Relaxed structures from a DFT study of gaseous Si(NMe2); name: (dimethylamido)silicon

They can include metastable forms and fragments. An ion may have rearranged or come apart. Learned potentials proposed many of the starting structures.

The neutral form of Si(NMe2) (2 C, 6 H, 1 N and 1 Si atoms, doublet), relaxed in ωB97X-D3(BJ):
10
pbc="F F F"
Si -0.35 1.862 -1.322
C -0.658 0.323 0.986
N -0.092 0.488 -0.347
C 0.72 -0.653 -0.752
H -1.255 1.198 1.247
H -1.3 -0.566 1.027
H 0.136 0.203 1.733
H 1.555 -0.8 -0.057
H 1.123 -0.484 -1.752
H 0.121 -1.571 -0.764

The cation of Si(NMe2) (2 C, 6 H, 1 N and 1 Si atoms, charge +1, singlet), relaxed in ωB97X-D3(BJ):
10
pbc="F F F"
Si -0.341 1.797 -1.267
C -0.678 0.332 1.014
N -0.09 0.473 -0.332
C 0.74 -0.661 -0.782
H -1.275 1.213 1.268
H -1.322 -0.548 1.035
H 0.123 0.227 1.747
H 1.576 -0.791 -0.093
H 1.135 -0.477 -1.785
H 0.131 -1.566 -0.805

The anion of Si(NMe2) (2 C, 6 H, 1 N and 1 Si atoms, charge -1, triplet), relaxed in ωB97X-D3(BJ):
10
pbc="F F F"
Si -0.623 1.714 -1.496
C -0.62 0.347 0.979
N 0.037 0.544 -0.284
C 0.753 -0.628 -0.709
H -1.138 1.263 1.275
H -1.373 -0.467 0.946
H 0.101 0.087 1.774
H 1.521 -0.922 0.028
H 1.251 -0.433 -1.662
H 0.089 -1.505 -0.852
